Relaxed structures from a DFT study of the reaction O-H* + AlMe3 → O-AlMe2* + CH4 (first ligand exchange) on Si(100)-(2×1), with one OH and one H on each dimer, and every OH on the same side of the row

They can include metastable forms, forms that only their symmetry keeps from distorting, and reference structures, such as a clean host or a free molecule. Many lattices were held, and may come from another functional. Learned potentials proposed many of the starting structures, and made any amorphous part.

A slab (1 Al, 2 C, 29 H, 4 O and 56 Si atoms), relaxed in r2SCAN+rVV10 with the first 32 atoms held:
92
Lattice="10.8715 0 0 0 10.8715 0 0 0 27.5" pbc="T T F"
H 0.806 0.806 6.006
H 6.239 0.804 6
H 1.912 1.912 6.006
H 7.35 1.914 6
H 3.524 3.524 6.006
H 8.957 3.522 6
H 4.63 4.63 6.006
H 10.068 4.632 6
H 0.804 6.239 6
H 6.242 6.242 6.006
H 7.348 7.348 6.006
H 1.914 7.35 6
H 3.522 8.957 6
H 8.959 8.959 6.006
H 4.632 10.068 6
H 10.066 10.066 6.006
Si 0 0 6.928
Si 5.436 0 6.928
Si 2.718 2.718 6.928
Si 8.154 2.718 6.928
Si 0 5.436 6.928
Si 5.436 5.436 6.928
Si 2.718 8.154 6.928
Si 8.154 8.154 6.928
Si 4.077 1.359 8.287
Si 9.513 1.359 8.287
Si 1.359 4.077 8.287
Si 6.795 4.077 8.287
Si 4.077 6.795 8.287
Si 9.513 6.795 8.287
Si 1.359 9.513 8.287
Si 6.795 9.513 8.287
Si 8.13 0.026 9.641
Si 5.462 2.706 9.644
Si 10.851 2.737 9.644
Si 8.173 5.402 9.64
Si 2.697 5.46 9.643
Si 0.03 8.138 9.64
Si 5.411 8.177 9.64
Si 2.729 10.848 9.645
Si 1.343 1.348 10.931
Si 4.082 4.089 10.927
Si 6.784 6.781 10.908
Si 9.527 9.528 10.911
Si 6.8 1.37 11.076
Si 9.508 4.065 11.078
Si 1.371 6.804 11.077
Si 4.068 9.508 11.074
Si 2.746 2.688 12.217
Si 8.191 8.115 12.18
Si 10.847 0.012 12.282
Si 5.426 5.454 12.272
Si 5.43 0.004 12.446
Si 0.012 5.43 12.446
Si 8.166 2.701 12.499
Si 2.721 8.159 12.499
Si 6.917 9.451 13.598
Si 4.013 1.411 13.736
Si 1.44 3.986 13.653
Si 6.728 4.143 13.718
Si 9.476 6.863 13.7
Si 1.284 9.589 13.735
Si 9.558 1.28 13.82
Si 4.134 6.743 13.806
Si 2.202 0.513 14.948
Si 4.945 3.215 14.932
Si 3.192 4.876 14.938
Si 7.687 5.929 14.904
Si 6.042 7.687 14.852
Si 10.372 8.649 14.94
Si 0.514 2.254 14.958
Si 8.606 10.307 14.999
H 2.558 0.138 16.347
H 5.308 2.883 16.342
H 8.011 5.616 16.331
H 10.741 8.237 16.328
O 0.128 2.789 16.478
O 2.552 5.101 16.471
O 5.895 8.302 16.48
O 7.979 10.471 16.474
H 0.712 3.48 16.815
H 4.861 0.522 16.992
H 5.799 7.602 17.141
H 3.169 5.24 17.195
Al 6.779 9.778 17.54
C 5.299 0.122 17.913
H 5.632 0.986 18.5
H 8.25 7.887 18.523
H 4.484 10.522 18.474
C 7.519 8.601 18.924
H 6.76 8.016 19.462
H 8.044 9.179 19.693
